Relaxed point defects in HfZrO4 (P-4m2)

Each is one defect in a periodic cell, named by the atoms that it adds and removes. Nearby atoms may have rearranged, and its site needn't be the most stable one. Unless it was free, the lattice is the bulk crystal's, which may come from another functional.

One interstitial Na atom (Hf10NaO40Zr10, charge -1), loosely relaxed in r2SCAN:
61
Lattice="3.5889 7.1778 -5.2154 3.5889 7.1778 5.2154 7.1778 -3.5889 -5.2154" pbc="T T T"
Zr 8.888 1.725 -7.897
Zr 8.869 5.532 -7.752
O 10.816 5.534 -6.909
O 7.197 1.957 -6.779
O 7.15 5.303 -6.707
O 8.845 -0.001 -6.326
O 9.107 3.626 -6.218
O 8.892 7.041 -6.149
Hf 7.231 3.596 -5.316
Hf 10.78 7.137 -5.302
Hf 7.141 -0.03 -5.136
Hf 7.174 7.206 -5.078
O 7.215 -1.887 -4.272
O 3.408 5.548 -4.32
O 7.166 1.843 -4.21
O 7.241 5.33 -4.165
O 10.806 5.398 -4.231
O 10.797 8.904 -4.205
O 7.246 9.091 -4.203
O 8.965 0.079 -3.759
O 5.138 3.682 -3.75
O 9.219 3.506 -3.713
O 5.46 0.066 -3.623
O 5.626 7.187 -3.566
O 8.891 7.156 -3.583
O 9.229 10.743 -3.566
O 12.363 10.834 -3.551
Zr 8.882 5.234 -2.654
Na 3.657 7.15 -2.682
Zr 5.516 9.124 -2.657
Zr 8.757 1.867 -2.565
Zr 5.443 1.994 -2.649
Zr 9.003 8.933 -2.594
Zr 5.675 5.224 -2.521
O 3.587 5.198 -1.707
O 3.601 1.919 -1.589
O 10.724 5.294 -1.636
O 7.206 8.99 -1.561
O 7.081 1.525 -1.513
O 7.31 5.557 -1.339
O 5.433 10.794 -1.096
O 1.878 0.031 -1.03
O 8.883 3.519 -1.031
O 5.457 3.599 -0.973
O 5.362 7.189 -1.001
O 9.033 7.349 -0.959
O 8.939 10.839 -1.012
Hf 10.771 3.602 -0.285
Hf 3.513 3.627 -0.182
Hf 7.179 7.253 -0.01
Hf 7.173 10.856 0.017
Hf 3.664 7.143 0.149
Hf 7.189 3.67 0.189
O 3.855 5.282 0.917
O 7.126 9.011 1.004
O 7.178 5.518 1.128
O 5.399 10.757 1.483
O 5.356 7.203 1.598
Zr 5.384 5.346 2.599
Zr 5.404 8.994 2.573
O 3.568 5.494 3.537

One interstitial Na atom (Hf10NaO40Zr10, charge -3), loosely relaxed in r2SCAN:
61
Lattice="3.5889 7.1778 -5.2154 3.5889 7.1778 5.2154 7.1778 -3.5889 -5.2154" pbc="T T T"
Zr 8.787 1.7 -7.884
Na 10.765 3.664 -7.85
Zr 8.717 5.615 -7.716
O 10.813 5.532 -6.808
O 7.017 5.334 -6.561
O 8.89 0.031 -6.39
O 8.936 7.235 -6.151
O 8.984 3.588 -6.123
Hf 10.865 7.187 -5.403
Hf 7.097 3.536 -5.288
Hf 7.162 -0.017 -5.244
Hf 10.707 3.73 -5.008
Hf 7.185 7.034 -5.013
O 7.436 -1.889 -4.27
O 3.573 5.567 -4.26
O 10.848 8.875 -4.259
O 7.188 9.039 -4.314
O 7.217 1.874 -4.227
O 10.639 5.562 -4.202
O 7.269 5.189 -4.061
O 8.898 0.117 -3.926
O 5.834 -0.067 -3.652
O 5.279 3.593 -3.717
O 9.277 10.732 -3.681
O 5.641 7.108 -3.551
O 9.228 3.59 -3.49
O 8.736 7.204 -3.544
O 12.337 10.816 -3.476
Zr 5.567 9.212 -2.764
Zr 5.369 1.646 -2.675
Zr 9.087 1.725 -2.657
Zr 8.736 9.069 -2.614
Zr 5.477 5.254 -2.521
Zr 8.999 5.444 -2.532
O 3.512 5.192 -1.749
O 7.242 1.743 -1.61
O 3.705 2.222 -1.632
O 10.837 5.37 -1.634
O 10.655 8.985 -1.578
O 7.202 5.425 -1.475
O 7.076 8.616 -1.539
O 8.876 10.717 -1.054
O 5.506 10.814 -1.144
O 1.973 0.238 -1.003
O 5.479 3.744 -0.951
O 5.189 6.952 -0.959
O 8.991 3.707 -0.934
O 8.951 7.057 -0.92
Hf 3.518 3.666 -0.175
Hf 7.004 7.154 -0.039
Hf 7.241 3.599 0.093
Hf 7.191 10.908 0.092
O 7.21 8.968 0.938
O 3.67 5.378 0.962
O 7.184 5.456 1.097
O 5.482 10.749 1.42
O 5.242 7.209 1.527
Zr 5.32 5.263 2.511
Zr 5.637 8.927 2.599
O 3.661 5.612 3.675
Hf 3.701 7.285 4.973

One interstitial Na atom (Hf10NaO40Zr10, charge -2, atomic moments summing to 0.8 μB), loosely relaxed in r2SCAN:
61
Lattice="3.5889 7.1778 -5.2154 3.5889 7.1778 5.2154 7.1778 -3.5889 -5.2154" pbc="T T T"
O 8.639 3.609 -8.573
Zr 8.732 1.707 -7.789
Na 10.736 3.591 -7.818
Zr 8.858 5.595 -7.789
O 10.763 5.478 -6.702
O 7.138 5.336 -6.608
O 8.875 0.03 -6.359
O 8.953 7.303 -6.184
O 9.001 3.408 -6.048
Hf 10.881 7.212 -5.352
Hf 7.073 3.516 -5.327
Hf 7.119 -0.02 -5.183
Hf 10.707 3.754 -4.976
Hf 7.241 6.998 -5.031
O 7.207 9.012 -4.38
O 3.594 5.56 -4.273
O 10.701 8.9 -4.172
O 7.181 -1.888 -4.143
O 7.306 1.919 -4.135
O 7.271 5.157 -4.073
O 10.736 5.587 -4.116
O 8.86 0.015 -3.918
O 5.269 3.539 -3.825
O 5.553 7.127 -3.697
O 5.684 0.128 -3.588
O 8.733 7.165 -3.521
O 9.332 3.608 -3.383
Zr 8.777 9.128 -2.754
Zr 9.162 1.654 -2.727
Zr 5.577 9.147 -2.74
Zr 5.459 5.236 -2.601
Zr 5.572 1.871 -2.542
Zr 8.995 5.418 -2.435
O 3.672 2.157 -1.8
O 3.537 5.092 -1.801
O 10.879 5.404 -1.552
O 7.165 8.551 -1.65
O 7.374 1.816 -1.503
O 7.147 5.371 -1.471
O 10.565 8.922 -1.492
O 5.492 10.758 -1.164
O 2.056 0.228 -1.099
O 5.505 3.587 -1.067
O 8.876 10.761 -1.147
O 5.166 6.985 -1.027
O 9.064 3.835 -0.77
O 8.93 6.917 -0.831
Hf 0.247 0.113 -0.198
Hf 3.569 3.634 -0.234
Hf 6.98 7.167 -0.108
Hf 7.286 3.642 0.106
Hf 7.178 10.918 0.053
O 7.018 8.974 0.845
O 3.642 5.36 0.918
O 7.214 5.533 1.121
O 5.585 3.66 1.402
O 5.431 10.848 1.396
O 5.27 7.22 1.542
Zr 5.347 5.312 2.526
Zr 5.496 9.036 2.531
O 3.665 5.648 3.677

One interstitial Na atom (Hf10NaO40Zr10, atomic moments summing to 0.8 μB), loosely relaxed in r2SCAN:
61
Lattice="3.5889 7.1778 -5.2154 3.5889 7.1778 5.2154 7.1778 -3.5889 -5.2154" pbc="T T T"
Zr 8.862 1.703 -7.866
Zr 8.876 5.517 -7.793
O 10.796 5.591 -6.887
O 7.149 1.896 -6.76
O 7.159 5.351 -6.694
O 8.887 -0.011 -6.31
O 9.09 3.613 -6.198
O 8.904 7.215 -6.227
Hf 10.81 7.174 -5.374
Hf 7.229 3.579 -5.294
Hf 7.166 -0.033 -5.152
Hf 7.167 7.166 -5.071
O 7.208 -1.89 -4.252
O 3.608 5.503 -4.258
O 7.224 1.841 -4.208
O 10.737 5.476 -4.212
O 10.759 8.908 -4.218
O 7.212 9.074 -4.214
O 7.221 5.301 -4.138
O 8.933 0.046 -3.752
O 5.485 0.051 -3.688
O 5.32 3.559 -3.693
O 9.078 3.599 -3.613
O 8.852 7.198 -3.629
O 9.114 10.784 -3.633
O 12.386 10.798 -3.563
O 5.605 7.178 -3.545
Zr 5.395 1.805 -2.606
Zr 8.952 1.794 -2.637
Zr 5.505 5.273 -2.586
Zr 8.966 5.432 -2.599
Na 3.607 7.192 -2.62
Zr 8.983 8.991 -2.625
Zr 5.518 9.099 -2.648
O 3.586 5.204 -1.68
O 7.188 1.682 -1.601
O 3.602 1.937 -1.597
O 10.768 5.311 -1.618
O 7.219 5.453 -1.478
O 7.231 8.918 -1.534
O 5.494 10.815 -1.095
O 1.875 0.059 -1.01
O 5.477 3.585 -1.016
O 8.909 3.568 -1.021
O 5.291 7.192 -0.973
O 9.016 7.168 -1.026
O 8.952 10.819 -1.029
Hf 3.571 3.629 -0.159
Hf 10.771 3.602 -0.23
Hf 7.15 7.217 -0.079
Hf 7.21 3.637 0.14
Hf 7.216 10.815 0.062
Hf 3.601 7.2 0.21
O 3.64 5.331 0.994
O 7.164 8.95 1.017
O 7.161 5.499 1.081
O 5.453 10.752 1.464
O 5.295 7.204 1.611
Zr 5.411 5.371 2.617
Zr 5.425 9.006 2.587
O 3.606 5.499 3.587

One interstitial Na atom (Hf24NaO96Zr24, charge +1), relaxed in r2SCAN:
145
Lattice="0 -7.1778 -10.4308 7.1778 10.7667 0 7.1778 -10.7667 0" pbc="T T T"
Hf 7.172 -14.382 -10.425
Hf 7.171 -10.776 -10.419
Hf 3.572 -7.177 -10.366
Hf 10.771 -7.178 -10.367
Hf 7.171 -3.58 -10.412
Hf 7.172 0.019 -10.419
O 7.188 -16.237 -9.472
O 7.185 1.877 -9.474
O 7.174 -12.573 -9.438
O 3.596 -9.02 -9.409
O 7.173 -8.956 -9.414
O 10.756 -9.017 -9.406
O 7.173 -5.401 -9.398
O 3.595 -5.337 -9.403
O 10.756 -5.339 -9.399
O 3.588 -1.789 -9.419
O 7.173 -1.782 -9.421
O 10.769 -1.797 -9.419
O 5.412 -10.766 -8.868
O 8.938 -10.763 -8.869
O 5.347 -7.178 -8.862
O 9.003 -7.178 -8.86
O 1.781 -3.563 -8.898
O 12.579 -3.571 -8.896
O 5.401 -0.02 -8.889
O 8.958 -0.027 -8.891
O 1.969 -7.18 -8.768
O 12.401 -7.179 -8.788
O 5.413 -3.59 -8.845
O 8.935 -3.592 -8.845
Zr 5.374 -12.54 -7.828
Zr 8.974 -12.536 -7.828
Zr 5.404 -8.971 -7.831
Zr 8.942 -8.97 -7.829
Zr 5.405 -5.39 -7.823
Zr 8.94 -5.39 -7.822
Zr 1.898 -5.274 -7.823
Zr 12.446 -5.279 -7.821
Zr 5.378 -1.815 -7.82
Zr 8.971 -1.819 -7.817
Zr 5.27 1.689 -7.816
Zr 9.078 1.685 -7.82
Na 7.178 3.587 -7.841
O 7.174 1.648 -6.868
O 7.173 5.525 -6.87
O 7.175 -12.62 -6.809
O 3.622 -8.972 -6.753
O 7.173 -8.961 -6.789
O 10.724 -8.968 -6.754
O 3.62 -5.391 -6.753
O 7.173 -5.394 -6.769
O 10.727 -5.394 -6.753
O 3.584 -1.793 -6.788
O 10.763 -1.795 -6.789
O 7.174 -1.745 -6.782
O 5.396 -10.789 -6.244
O 8.951 -10.787 -6.242
O 5.377 -7.177 -6.229
O 8.967 -7.177 -6.228
O 1.834 -3.601 -6.247
O 5.393 -3.569 -6.226
O 8.954 -3.57 -6.225
O 12.512 -3.602 -6.246
O 5.336 0.012 -6.23
O 9.01 0.01 -6.229
O 5.449 3.584 -6.184
O 8.895 3.584 -6.176
Hf 7.174 -14.363 -5.286
Hf 7.174 0.003 -5.272
Hf 7.172 -10.772 -5.205
Hf 3.569 -7.172 -5.23
Hf 7.171 -7.172 -5.214
Hf 10.775 -7.174 -5.228
Hf 3.604 -3.594 -5.193
Hf 7.173 -3.573 -5.198
Hf 10.744 -3.593 -5.191
Hf 3.555 0.001 -5.193
Hf 10.793 0.004 -5.192
Hf 7.173 3.579 -5.021
O 7.169 -12.573 -4.242
O 7.17 -8.97 -4.224
O 3.562 -5.399 -4.193
O 7.172 -5.37 -4.195
O 10.779 -5.4 -4.194
O 3.567 -1.795 -4.199
O 7.174 -1.783 -4.204
O 10.776 -1.794 -4.2
O 7.173 1.745 -4.181
O 3.586 1.811 -4.188
O 10.758 1.815 -4.187
O 7.17 5.419 -4.189
O 5.381 -7.166 -3.659
O 8.963 -7.168 -3.66
O 1.808 -3.591 -3.664
O 12.53 -3.591 -3.662
O 1.797 0.005 -3.659
O 12.544 0.007 -3.663
O 5.363 -3.585 -3.649
O 8.982 -3.585 -3.648
O 5.339 -0.006 -3.643
O 9.007 -0.004 -3.641
O 5.432 3.583 -3.597
O 8.908 3.584 -3.593
Zr 5.35 -8.951 -2.632
Zr 8.991 -8.953 -2.629
Zr 5.391 -5.381 -2.611
Zr 8.952 -5.382 -2.611
Zr 1.815 -1.807 -2.635
Zr 5.378 -1.786 -2.602
Zr 8.962 -1.786 -2.602
Zr 12.525 -1.806 -2.638
Zr 5.371 1.765 -2.578
Zr 8.97 1.767 -2.576
Zr 5.381 5.402 -2.592
Zr 8.961 5.404 -2.592
O 7.17 -9.028 -1.623
O 3.589 -5.377 -1.564
O 7.171 -5.4 -1.573
O 10.753 -5.377 -1.565
O 3.592 -1.828 -1.566
O 7.171 -1.771 -1.566
O 10.75 -1.825 -1.564
O 3.585 1.826 -1.554
O 10.757 1.82 -1.551
O 7.172 5.4 -1.56
O 7.17 9.025 -1.631
O 7.171 1.787 -1.548
O 5.389 -7.201 -1.032
O 8.954 -7.198 -1.034
O 5.392 -3.603 -1.019
O 8.951 -3.602 -1.019
O 1.834 -0.004 -1.03
O 5.364 0.009 -1.005
O 8.979 0.008 -1.001
O 12.506 -0.005 -1.037
O 5.381 3.611 -0.99
O 8.962 3.608 -0.988
O 5.387 7.195 -1.029
O 8.956 7.193 -1.03
Hf 7.167 -10.77 -0.214
Hf 3.589 -3.608 -0.036
Hf 10.753 -3.603 -0.037
Hf 7.171 0.003 -0.02
Hf 3.578 3.607 -0.028
Hf 10.764 3.603 -0.029
